Relaxed structures from a DFT study of a Si dangling bond (backed by three C) near the interface of SiO2 on the polar faces of 4H-SiC

They can include metastable forms and reference structures, such as a clean host or a free molecule. Learned potentials proposed many of the starting structures, and made any amorphous part.

A reaction's end (C91FH9O63Si120), relaxed in r2SCAN:
284
Lattice="11.0972 0 0 -0.4268 11.089 0 -0.8096 0.6209 25.9901" pbc="T T T"
C 4.059 4.635 0.499
C 4.93 1.633 0.639
C 3.167 7.626 0.621
C 7.956 1.042 0.73
C 0.968 5.301 0.72
C 6.155 6.864 0.695
C 8.273 9.028 0.696
C 2.314 10.561 0.75
C 10.847 0.112 0.755
C 1.882 2.383 0.751
C 10.009 3.052 0.776
C 7.029 3.89 0.772
C 9.18 6.067 0.806
C 0.179 8.29 0.795
C 5.299 9.816 0.776
Si 3.623 2.898 1.226
Si 2.751 5.853 1.163
Si 6.592 2.176 1.342
Si 5.735 5.131 1.289
Si 7.85 7.322 1.345
Si 4.873 8.085 1.326
Si 1.892 8.819 1.335
Si 7.029 10.322 1.263
Si 1.455 0.662 1.371
Si 0.601 3.579 1.375
Si 8.734 4.318 1.382
Si -0.229 6.586 1.427
Si 9.98 9.501 1.37
Si 4.03 11.043 1.354
Si 9.629 1.366 1.487
C 2.746 5.844 3.12
C 6.589 2.153 3.23
C 3.615 2.9 3.156
C 5.724 5.113 3.19
C 7.871 7.32 3.228
C 4.873 8.073 3.211
C 1.9 8.807 3.224
C 7.029 10.314 3.185
C 4.03 11.038 3.234
C 1.464 0.67 3.252
C 9.597 1.39 3.322
C 0.614 3.61 3.255
C 8.731 4.358 3.256
C -0.226 6.573 3.281
C 9.995 9.523 3.252
Si 5.305 3.389 3.838
Si 2.335 4.127 3.815
Si 7.433 5.596 3.85
Si 4.444 6.342 3.819
Si 1.492 7.074 3.845
Si 6.587 8.573 3.83
Si 6.166 0.431 3.855
Si 3.18 1.18 3.85
Si 0.205 1.897 3.914
Si 8.293 2.634 3.884
Si 10.44 4.845 3.886
Si 9.577 7.806 3.882
Si 3.602 9.308 3.858
Si 0.614 10.028 3.873
Si 8.721 10.753 3.892
C 5.306 3.383 5.741
C 2.336 4.128 5.73
C 7.436 5.598 5.742
C 4.448 6.345 5.726
C 1.487 7.076 5.742
C 6.584 8.569 5.731
C 6.164 0.421 5.75
C 3.178 1.176 5.755
C 0.195 1.9 5.79
C 8.291 2.635 5.765
C 10.437 4.852 5.765
C 9.579 7.81 5.766
C 3.602 9.307 5.753
C 0.616 10.033 5.769
C 8.718 10.759 5.774
Si 1.476 0.673 6.4
Si 9.572 1.401 6.386
Si 6.581 2.143 6.378
Si 3.606 2.896 6.384
Si 0.632 3.632 6.38
Si 8.722 4.364 6.372
Si 5.725 5.113 6.362
Si 2.756 5.847 6.378
Si -0.223 6.581 6.369
Si 7.858 7.33 6.36
Si 4.879 8.07 6.367
Si 1.902 8.802 6.383
Si 10.004 9.536 6.394
Si 7.009 10.282 6.392
Si 4.031 11.029 6.386
C 8.725 4.363 8.248
C 5.722 5.115 8.248
C -0.221 6.587 8.247
C 7.854 7.338 8.236
C 1.472 0.678 8.292
C 9.57 1.401 8.259
C 6.576 2.136 8.262
C 3.605 2.891 8.286
C 0.635 3.634 8.26
C 2.751 5.847 8.28
C 4.88 8.069 8.264
C 1.901 8.803 8.276
C 10.003 9.544 8.278
C 7.008 10.286 8.285
C 4.028 11.026 8.283
Si 9.151 6.117 8.829
Si 7.868 0.925 8.919
Si 4.877 1.658 8.937
Si 1.899 2.41 8.931
Si 10.031 3.116 8.864
Si 6.994 3.866 8.853
Si 4.027 4.614 8.918
Si 1.044 5.35 8.914
Si 6.157 6.836 8.891
Si 3.182 7.571 8.912
Si 0.189 8.31 8.894
Si 8.288 9.051 8.903
Si 5.303 9.79 8.92
Si 2.324 10.531 8.913
Si -0.673 11.276 8.909
C 10.044 3.105 10.726
C 6.99 3.86 10.709
C 9.146 6.127 10.675
C 7.871 0.93 10.83
C 1.893 2.422 10.839
C 4.029 4.614 10.83
C 1.039 5.35 10.828
C 6.155 6.835 10.789
C 3.184 7.573 10.826
C 0.183 8.308 10.782
C 8.286 9.051 10.798
C 5.302 9.789 10.827
C 2.319 10.534 10.808
C -0.678 11.287 10.8
C 4.874 1.654 10.86
Si 8.741 4.368 11.162
Si 1.459 0.688 11.415
Si 5.765 5.096 11.401
Si 2.754 5.844 11.446
Si -0.282 6.571 11.384
Si 7.87 7.304 11.398
Si 1.885 8.811 11.4
Si 10.002 9.558 11.393
Si 7.014 10.288 11.445
Si 9.577 1.439 11.469
Si 6.598 2.172 11.458
Si 3.594 2.898 11.498
Si 0.584 3.633 11.503
Si 4.897 8.066 11.468
Si 4.018 11.005 11.479
C 8.8 4.375 12.884
C 1.467 0.683 13.273
C 5.799 5.083 13.273
C -0.306 6.565 13.269
C 7.886 7.275 13.294
C 1.869 8.802 13.309
C 10.001 9.579 13.262
C 7.013 10.287 13.334
C 9.573 1.467 13.447
C 6.608 2.183 13.38
C 3.587 2.911 13.442
C 2.767 5.863 13.401
C 4.914 8.06 13.416
C 4.013 10.98 13.403
C 0.559 3.639 13.458
Si 1.394 7.071 13.703
Si 7.627 5.422 13.824
Si 9.577 7.838 13.831
Si 8.337 2.907 13.898
Si 4.567 6.306 13.948
Si 0.593 10.064 13.887
Si 8.718 10.798 13.939
Si 6.165 0.439 13.965
Si 3.158 1.148 13.962
Si 0.215 1.889 14.014
Si 5.338 3.414 13.972
Si 6.662 8.535 13.974
Si 3.563 9.221 14.041
Si 2.263 4.153 14.058
Si 10.217 4.837 14.111
C 8.545 4.355 15.194
H 0.693 6.817 15.426
H 1.163 7.46 15.397
O 9.551 7.97 15.467
O 0.673 10.198 15.537
O 6.052 0.43 15.582
O 2.961 1.015 15.594
O 5.446 3.62 15.611
F -0.116 5.355 15.566
O 4.829 6.179 15.575
O 6.993 8.571 15.608
O 8.732 10.531 15.571
O 0.43 1.643 15.675
O 2.246 4.346 15.69
O 3.301 8.925 15.655
Si 8.493 9.018 16.136
Si 1.538 0.535 16.229
H 8.433 4.365 16.274
Si 5.221 4.925 16.545
O 2.421 6.73 16.995
Si 6.227 0.735 17.145
H 10.414 1.728 17.115
Si 2.454 5.101 17.107
Si 3.088 8.218 17.118
O 7.457 1.764 17.318
O 3.953 4.667 17.523
O 6.345 5.258 17.657
O 8.775 8.954 17.701
O 4.894 1.443 17.752
O 4.545 8.142 17.791
O 1.25 11.473 17.827
O 6.074 10.381 17.852
O 10.02 1.486 17.966
O 2.087 9.056 18.077
O 1.532 4.569 18.324
Si 8.617 2.131 18.386
O 8.757 3.749 18.519
Si 5.59 9.041 18.63
O 8.982 6.473 18.689
Si 8.41 7.973 18.931
Si 1.491 10.297 18.945
O 6.795 8.043 19.026
Si 4.587 2.204 19.154
O 3.026 2.599 19.286
Si 5.929 5.019 19.253
O 5.536 3.461 19.421
Si 8.743 5.063 19.469
O 0.073 10.002 19.649
Si 1.909 3.696 19.655
H 4.894 5.923 19.741
O 8.154 1.435 19.776
O 4.869 9.527 19.977
O 7.275 5.212 20.136
O 0.559 2.979 20.194
O 2.524 10.639 20.165
O 4.987 1.14 20.295
O 9.051 8.581 20.271
O 9.848 4.864 20.624
Si 4.077 10.741 20.67
Si -1.003 9.685 20.814
O 2.449 4.656 20.876
Si 8.674 1.161 21.275
Si -0.491 3.59 21.284
O 9.258 10.98 21.308
O 9.536 2.47 21.712
O 1.056 6.696 21.75
O -0.227 9.023 22.074
O 7.359 0.931 22.216
Si 1.66 5.247 22.172
O 4.538 10.645 22.221
O 0.427 4.207 22.492
Si 0.197 7.633 22.754
Si 5.628 11.519 23.065
O 9.966 6.793 23.195
O 2.537 5.515 23.506
O 5.211 1.565 23.817
O 1.142 7.913 24.045
O 8.829 4.462 24.093
O 4.114 3.701 24.221
O 9.757 2.033 24.31
O 5.083 5.992 24.308
O 3.935 8.183 24.265
O 6.676 8.25 24.274
O 2.383 10.117 24.327
O 8.709 10.374 24.328
O 6.162 10.659 24.312
O -0.003 11.243 24.325
O 2.619 1.586 24.361
Si 9.588 5.878 24.466
Si 3.682 5.177 24.604
Si 4.074 2.204 24.743
Si 5.32 7.516 24.817
Si 2.439 8.562 24.762
Si 7.316 9.672 24.834
Si 1.496 11.321 24.897
Si 9.63 11.628 24.881
Si 8.792 3.124 25.039
O 7.437 2.146 25.32
O -0.096 5.665 25.28
O 8.547 6.767 25.347
H 0.991 3.015 25.646
H 6.251 4.499 25.667
H -0.651 8.864 25.69
H 4.457 10.447 25.673

A reaction's end (C91FH9O63Si120), relaxed in r2SCAN:
284
Lattice="11.0972 0 0 -0.4268 11.089 0 -0.8096 0.6209 25.9901" pbc="T T T"
C 4.063 4.632 0.501
C 4.933 1.631 0.641
C 3.172 7.622 0.621
C 7.962 1.038 0.729
C 0.974 5.298 0.721
C 6.159 6.86 0.694
C 8.277 9.024 0.694
C 10.852 0.108 0.755
C 1.887 2.379 0.752
C 10.015 3.048 0.777
C 7.034 3.887 0.771
C 9.185 6.064 0.807
C 0.185 8.286 0.795
C 5.305 9.813 0.776
C 2.319 10.557 0.751
Si 3.627 2.895 1.228
Si 2.756 5.85 1.164
Si 6.597 2.172 1.341
Si 5.74 5.127 1.288
Si 7.855 7.318 1.345
Si 4.879 8.082 1.326
Si 1.897 8.815 1.335
Si 7.035 10.318 1.263
Si 1.461 0.658 1.371
Si 0.607 3.576 1.375
Si 8.739 4.314 1.382
Si -0.224 6.582 1.428
Si 9.985 9.496 1.369
Si 4.035 11.039 1.355
Si 9.635 1.362 1.487
C 2.752 5.84 3.12
C 6.596 2.148 3.229
C 3.621 2.895 3.157
C 5.73 5.108 3.189
C 7.877 7.316 3.228
C 4.88 8.069 3.211
C 1.906 8.802 3.225
C 7.035 10.308 3.185
C 4.036 11.033 3.235
C 1.47 0.665 3.253
C 9.603 1.385 3.323
C 0.62 3.606 3.255
C 8.737 4.353 3.256
C -0.22 6.569 3.282
C 10.001 9.518 3.252
Si 5.311 3.383 3.836
Si 2.342 4.122 3.815
Si 7.44 5.591 3.849
Si 4.45 6.337 3.818
Si 1.498 7.069 3.845
Si 6.593 8.568 3.83
Si 6.172 0.425 3.854
Si 3.186 1.175 3.85
Si 0.211 1.892 3.914
Si 8.3 2.629 3.883
Si 10.447 4.841 3.885
Si 9.583 7.801 3.882
Si 3.608 9.303 3.859
Si 0.62 10.023 3.873
Si 8.728 10.747 3.892
C 6.171 0.414 5.748
C 5.314 3.377 5.738
C 2.344 4.122 5.729
C 7.443 5.593 5.741
C 4.455 6.34 5.724
C 1.494 7.07 5.742
C 6.591 8.562 5.732
C 3.185 1.169 5.754
C 0.202 1.894 5.789
C 8.298 2.628 5.765
C 10.444 4.846 5.765
C 9.586 7.804 5.766
C 3.608 9.3 5.755
C 0.622 10.026 5.769
C 8.725 10.752 5.774
Si 1.482 0.666 6.4
Si 9.58 1.392 6.383
Si 6.587 2.135 6.374
Si 3.614 2.89 6.382
Si 0.641 3.626 6.378
Si 8.729 4.358 6.37
Si 5.731 5.108 6.357
Si 2.763 5.841 6.378
Si -0.215 6.575 6.369
Si 7.866 7.324 6.36
Si 4.886 8.064 6.367
Si 1.908 8.795 6.386
Si 10.012 9.529 6.396
Si 7.016 10.275 6.392
Si 4.038 11.023 6.386
C 8.732 4.356 8.248
C 5.728 5.11 8.242
C -0.212 6.58 8.246
C 7.863 7.331 8.238
C 1.479 0.669 8.29
C 9.578 1.39 8.257
C 6.582 2.126 8.258
C 3.614 2.884 8.282
C 0.645 3.627 8.258
C 2.76 5.84 8.278
C 4.888 8.062 8.264
C 1.907 8.796 8.278
C 10.012 9.534 8.282
C 7.016 10.278 8.285
C 4.036 11.019 8.283
Si 6.993 3.857 8.839
Si 9.164 6.113 8.83
Si 7.875 0.917 8.916
Si 4.883 1.651 8.937
Si 1.91 2.4 8.925
Si 10.04 3.105 8.852
Si 4.034 4.607 8.917
Si 1.053 5.345 8.912
Si 6.165 6.83 8.89
Si 3.189 7.565 8.916
Si 0.198 8.299 8.903
Si 8.297 9.044 8.905
Si 5.31 9.783 8.921
Si 2.332 10.523 8.915
Si -0.663 11.264 8.91
C 10.051 3.094 10.714
C 6.985 3.848 10.69
C 9.163 6.119 10.681
C 7.878 0.922 10.829
C 1.906 2.409 10.832
C 4.038 4.608 10.824
C 1.051 5.342 10.825
C 6.167 6.829 10.789
C 3.193 7.567 10.822
C 0.194 8.294 10.796
C 8.296 9.044 10.803
C 5.31 9.783 10.827
C 2.327 10.525 10.803
C -0.668 11.272 10.804
C 4.88 1.65 10.866
Si 8.732 4.353 11.11
Si 1.472 0.675 11.415
Si 5.77 5.09 11.395
Si -0.257 6.559 11.409
Si 7.882 7.297 11.396
Si 1.898 8.801 11.421
Si 10.013 9.54 11.404
Si 7.02 10.279 11.446
Si 9.586 1.425 11.458
Si 6.603 2.163 11.455
Si 3.601 2.9 11.502
Si 0.602 3.621 11.465
Si 2.765 5.842 11.458
Si 4.901 8.059 11.467
Si 4.022 10.998 11.481
C 8.741 4.337 12.832
C 1.475 0.676 13.273
C 5.812 5.078 13.275
C -0.284 6.531 13.318
C 7.9 7.268 13.299
C 1.881 8.8 13.293
C 10.015 9.555 13.281
C 7.02 10.279 13.338
C 9.582 1.45 13.439
C 6.615 2.175 13.389
C 0.563 3.626 13.421
C 2.785 5.857 13.362
C 4.918 8.054 13.412
C 4.02 10.981 13.404
C 3.581 2.918 13.463
Si 7.63 5.428 13.808
Si 8.348 2.876 13.888
Si 10.19 4.786 13.878
Si 4.553 6.297 13.931
Si 1.431 7.076 13.9
Si 9.595 7.812 13.851
Si 0.622 10.045 13.895
Si 8.728 10.778 13.938
Si 6.166 0.429 13.973
Si 3.162 1.147 13.968
Si 0.225 1.874 14.003
Si 5.342 3.412 13.973
Si 6.659 8.526 13.971
Si 3.557 9.219 14.038
Si 2.249 4.193 14.053
C 8.698 4.388 15.155
H 1.307 7.178 15.344
O 9.54 7.935 15.51
O 0.671 10.21 15.544
O 6.058 0.433 15.591
O 2.958 1.025 15.601
O 5.49 3.625 15.607
O 4.792 6.169 15.561
O 6.99 8.561 15.608
O 8.739 10.515 15.574
O 0.429 1.658 15.663
O 2.023 4.468 15.666
O 3.329 8.955 15.657
Si 1.532 0.546 16.232
H 8.683 4.424 16.24
Si 8.472 9.019 16.155
H -0.75 6.702 16.379
Si 5.168 4.917 16.536
F -0.292 5.911 16.623
H 10.406 1.774 17.111
Si 2.372 5.143 17.109
O 2.45 6.76 17.103
Si 3.085 8.251 17.116
Si 6.215 0.754 17.153
O 7.438 1.795 17.321
O 3.864 4.588 17.43
O 6.268 5.283 17.659
O 8.752 8.956 17.717
O 4.873 1.451 17.753
O 4.553 8.184 17.778
O 1.221 11.51 17.833
O 6.084 10.414 17.877
O 10.004 1.528 17.956
O 2.106 9.118 18.076
O 1.501 4.578 18.349
Si 8.598 2.161 18.387
O 8.721 3.781 18.52
Si 5.568 9.077 18.644
O 8.93 6.501 18.72
Si 1.478 10.333 18.948
Si 8.375 8.002 18.969
O 6.767 8.084 19.072
Si 4.551 2.215 19.152
O 2.988 2.593 19.296
Si 5.878 5.039 19.256
O 5.486 3.482 19.413
Si 8.699 5.083 19.487
O 0.058 10.012 19.642
Si 1.882 3.701 19.667
H 4.83 5.935 19.734
O 8.153 1.454 19.777
O 4.821 9.556 19.978
O 7.223 5.227 20.141
O 0.525 2.996 20.212
O 2.489 10.685 20.186
O 4.97 1.164 20.3
O 9.034 8.613 20.296
O 9.803 4.881 20.643
Si 4.045 10.771 20.68
Si -1.003 9.709 20.824
O 2.437 4.647 20.894
Si 8.666 1.178 21.279
Si -0.522 3.613 21.298
O 9.269 11.011 21.316
O 9.505 2.496 21.73
O 1.056 6.707 21.753
O -0.223 9.038 22.076
O 7.35 0.93 22.211
Si 1.65 5.254 22.181
O 4.518 10.666 22.228
O 0.402 4.232 22.503
Si 0.197 7.646 22.755
Si 5.623 11.523 23.068
O 9.967 6.804 23.199
O 2.528 5.519 23.516
O 5.222 1.571 23.832
O 1.142 7.921 24.048
O 8.835 4.463 24.095
O 4.106 3.701 24.219
O 9.77 2.033 24.312
O 5.083 5.988 24.309
O 3.939 8.18 24.264
O 6.68 8.244 24.274
O 2.392 10.116 24.33
O 8.71 10.375 24.327
O 6.161 10.651 24.305
O 0.002 11.235 24.327
O 2.621 1.583 24.361
Si 9.594 5.88 24.465
Si 3.68 5.177 24.606
Si 4.074 2.205 24.747
Si 5.324 7.511 24.816
Si 2.444 8.56 24.763
Si 7.318 9.669 24.831
Si 1.501 11.318 24.898
Si 9.635 11.625 24.881
Si 8.801 3.123 25.039
O 7.449 2.14 25.32
O -0.091 5.664 25.28
O 8.552 6.766 25.349
H 0.996 3.011 25.647
H 6.256 4.495 25.666
H -0.644 8.86 25.69
H 4.463 10.444 25.674

A reaction's end (C91FH9O63Si120), relaxed in r2SCAN:
284
Lattice="11.0972 0 0 -0.4268 11.089 0 -0.8096 0.6209 25.9901" pbc="T T T"
C 4.061 4.633 0.501
C 4.931 1.632 0.641
C 3.17 7.624 0.622
C 7.959 1.04 0.728
C 0.97 5.3 0.719
C 6.157 6.861 0.693
C 8.275 9.025 0.694
C 2.316 10.559 0.749
C 10.85 0.11 0.754
C 1.885 2.381 0.751
C 10.012 3.05 0.776
C 7.032 3.888 0.77
C 9.182 6.065 0.807
C 0.182 8.287 0.794
C 5.302 9.814 0.775
Si 3.625 2.896 1.227
Si 2.753 5.851 1.162
Si 6.595 2.173 1.34
Si 5.737 5.128 1.288
Si 7.852 7.319 1.344
Si 4.876 8.083 1.326
Si 1.894 8.817 1.334
Si 7.032 10.319 1.261
Si 1.458 0.66 1.37
Si 0.604 3.577 1.374
Si 8.736 4.315 1.382
Si -0.227 6.584 1.426
Si 9.982 9.498 1.368
Si 4.032 11.041 1.354
Si 9.632 1.363 1.485
C 2.749 5.841 3.119
C 6.592 2.149 3.228
C 3.618 2.896 3.156
C 5.727 5.11 3.188
C 7.874 7.317 3.227
C 4.876 8.07 3.21
C 1.903 8.804 3.224
C 7.032 10.31 3.183
C 4.033 11.034 3.234
C 1.467 0.667 3.251
C 9.6 1.386 3.321
C 0.617 3.607 3.254
C 8.734 4.354 3.255
C -0.223 6.57 3.28
C 9.998 9.519 3.251
Si 3.183 1.176 3.849
Si 5.308 3.385 3.835
Si 2.339 4.124 3.814
Si 7.436 5.592 3.847
Si 4.447 6.339 3.816
Si 1.495 7.07 3.843
Si 6.59 8.569 3.829
Si 6.169 0.427 3.853
Si 0.208 1.894 3.912
Si 8.296 2.63 3.882
Si 10.443 4.842 3.884
Si 9.58 7.802 3.88
Si 3.605 9.305 3.857
Si 0.617 10.025 3.872
Si 8.724 10.749 3.89
C 6.168 0.415 5.747
C 5.31 3.379 5.738
C 2.341 4.124 5.728
C 7.439 5.594 5.74
C 4.452 6.342 5.722
C 1.491 7.072 5.741
C 6.588 8.564 5.73
C 3.182 1.171 5.754
C 0.198 1.896 5.788
C 8.294 2.63 5.764
C 10.441 4.848 5.763
C 9.582 7.806 5.764
C 3.605 9.302 5.753
C 0.619 10.028 5.768
C 8.722 10.754 5.772
Si 1.479 0.667 6.398
Si 9.577 1.394 6.381
Si 6.583 2.136 6.373
Si 3.61 2.892 6.382
Si 0.637 3.627 6.376
Si 8.725 4.359 6.368
Si 5.727 5.109 6.356
Si 2.76 5.843 6.376
Si -0.219 6.577 6.366
Si 7.862 7.326 6.357
Si 4.882 8.066 6.366
Si 1.905 8.797 6.384
Si 10.008 9.531 6.393
Si 7.013 10.277 6.39
Si 4.035 11.025 6.385
C 8.728 4.357 8.245
C 5.723 5.112 8.241
C -0.216 6.582 8.243
C 7.859 7.333 8.234
C 1.477 0.671 8.289
C 9.575 1.392 8.255
C 6.579 2.127 8.257
C 3.611 2.887 8.283
C 0.641 3.628 8.255
C 2.756 5.842 8.276
C 4.883 8.065 8.262
C 1.904 8.798 8.276
C 10.008 9.537 8.278
C 7.012 10.28 8.283
C 4.032 11.021 8.284
Si 6.989 3.858 8.837
Si 9.158 6.114 8.824
Si 7.872 0.918 8.914
Si 4.88 1.652 8.938
Si 1.907 2.402 8.924
Si 10.036 3.107 8.85
Si 4.03 4.61 8.918
Si 1.05 5.347 8.908
Si 6.161 6.832 8.887
Si 3.186 7.566 8.914
Si 0.195 8.303 8.898
Si 8.294 9.047 8.902
Si 5.306 9.784 8.921
Si 2.329 10.524 8.914
Si -0.667 11.267 8.907
C 10.048 3.096 10.713
C 6.979 3.849 10.689
C 9.154 6.119 10.673
C 7.876 0.922 10.825
C 1.904 2.411 10.832
C 4.032 4.613 10.83
C 1.047 5.344 10.819
C 6.161 6.83 10.784
C 3.189 7.569 10.822
C 0.189 8.297 10.788
C 8.292 9.046 10.798
C 5.306 9.784 10.827
C 2.324 10.526 10.805
C -0.671 11.275 10.8
C 4.876 1.651 10.87
Si 8.727 4.354 11.107
Si 1.469 0.677 11.415
Si 5.767 5.094 11.394
Si -0.267 6.562 11.388
Si 7.875 7.3 11.392
Si 1.893 8.802 11.417
Si 10.01 9.545 11.401
Si 7.017 10.28 11.445
Si 9.584 1.427 11.457
Si 6.603 2.162 11.453
Si 3.597 2.902 11.506
Si 0.6 3.623 11.461
Si 2.757 5.848 11.459
Si 4.898 8.059 11.468
Si 4.019 10.998 11.485
C 8.733 4.339 12.831
C 1.475 0.679 13.272
C 5.809 5.08 13.274
C -0.294 6.535 13.288
C 7.893 7.272 13.288
C 1.872 8.793 13.298
C 10.012 9.56 13.273
C 7.017 10.28 13.334
C 9.582 1.454 13.438
C 6.618 2.172 13.384
C 0.562 3.629 13.419
C 2.765 5.872 13.382
C 4.916 8.05 13.412
C 4.016 10.977 13.409
C 3.58 2.925 13.47
Si 7.631 5.439 13.807
Si 8.352 2.88 13.891
Si 10.19 4.794 13.858
Si 4.551 6.296 13.94
Si 1.396 7.081 13.855
Si 9.585 7.818 13.855
Si 0.612 10.048 13.897
Si 8.725 10.779 13.94
Si 6.166 0.426 13.976
Si 3.162 1.148 13.97
Si 0.224 1.875 14.002
Si 5.351 3.409 13.965
Si 6.656 8.528 13.973
Si 3.555 9.208 14.043
Si 2.241 4.198 14.062
C 8.716 4.412 15.156
F 1.102 7.214 15.417
O 9.507 7.945 15.482
O 0.671 10.223 15.541
O 6.055 0.434 15.594
O 2.962 1.032 15.602
O 5.547 3.606 15.593
O 4.788 6.132 15.568
O 6.971 8.575 15.608
O 8.727 10.524 15.572
O 0.434 1.668 15.664
O 2.002 4.494 15.676
O 3.332 8.909 15.653
Si 8.472 9.014 16.142
Si 1.536 0.552 16.232
H 8.698 4.455 16.242
Si 5.195 4.879 16.531
H 10.404 1.758 17.101
Si 2.433 5.103 17.128
Si 3.112 8.232 17.131
Si 6.23 0.761 17.154
O 2.579 6.704 17.221
O 7.45 1.808 17.306
O 3.897 4.471 17.402
O 6.273 5.27 17.665
O 8.759 8.962 17.706
O 4.891 1.456 17.762
O 4.587 8.229 17.775
O 1.235 11.512 17.831
O 6.122 10.435 17.891
O 10.014 1.526 17.955
O 2.113 9.115 18.056
O 1.516 4.536 18.334
Si 8.606 2.155 18.384
O 8.727 3.775 18.523
O 8.926 6.474 18.687
Si 5.609 9.094 18.651
H 0.424 7.226 18.77
Si 8.402 7.988 18.943
Si 1.494 10.326 18.937
O 6.795 8.081 19.07
Si 4.562 2.21 19.166
O 2.997 2.576 19.323
Si 5.882 5.036 19.263
O 5.49 3.482 19.439
Si 8.698 5.078 19.487
H 0.521 7.049 19.482
O 0.076 10.038 19.647
Si 1.882 3.68 19.673
H 4.828 5.935 19.721
O 8.152 1.448 19.77
O 4.874 9.56 19.996
O 7.226 5.229 20.147
O 0.521 2.984 20.212
O 2.519 10.665 20.169
O 4.987 1.159 20.309
O 9.076 8.579 20.273
O 9.803 4.874 20.644
Si 4.067 10.763 20.682
Si -0.992 9.698 20.811
O 2.424 4.644 20.892
Si 8.662 1.162 21.271
Si -0.526 3.601 21.299
O 9.252 10.985 21.303
O 9.505 2.478 21.725
O 1.054 6.697 21.771
O -0.214 9.036 22.072
O 7.347 0.921 22.207
Si 1.643 5.241 22.188
O 4.513 10.661 22.238
O 0.396 4.218 22.506
Si 0.194 7.646 22.762
Si 5.621 11.52 23.069
O 9.96 6.809 23.201
O 2.523 5.506 23.52
O 5.222 1.571 23.831
O 8.83 4.464 24.093
O 1.137 7.921 24.055
O 4.114 3.701 24.222
O 9.766 2.034 24.312
O 5.079 5.99 24.307
O 3.935 8.181 24.264
O 6.676 8.247 24.272
O 2.388 10.117 24.329
O 8.71 10.375 24.327
O 6.162 10.655 24.311
O 0 11.239 24.325
O 2.621 1.585 24.361
Si 9.587 5.881 24.465
Si 3.68 5.175 24.608
Si 4.075 2.204 24.747
Si 5.32 7.513 24.815
Si 2.442 8.563 24.764
Si 7.317 9.669 24.831
Si 1.499 11.32 24.897
Si 9.632 11.627 24.88
Si 8.797 3.124 25.038
O 7.445 2.142 25.319
O -0.096 5.665 25.278
O 8.546 6.766 25.349
H 0.994 3.013 25.645
H 6.253 4.497 25.665
H -0.647 8.861 25.689
H 4.459 10.445 25.673
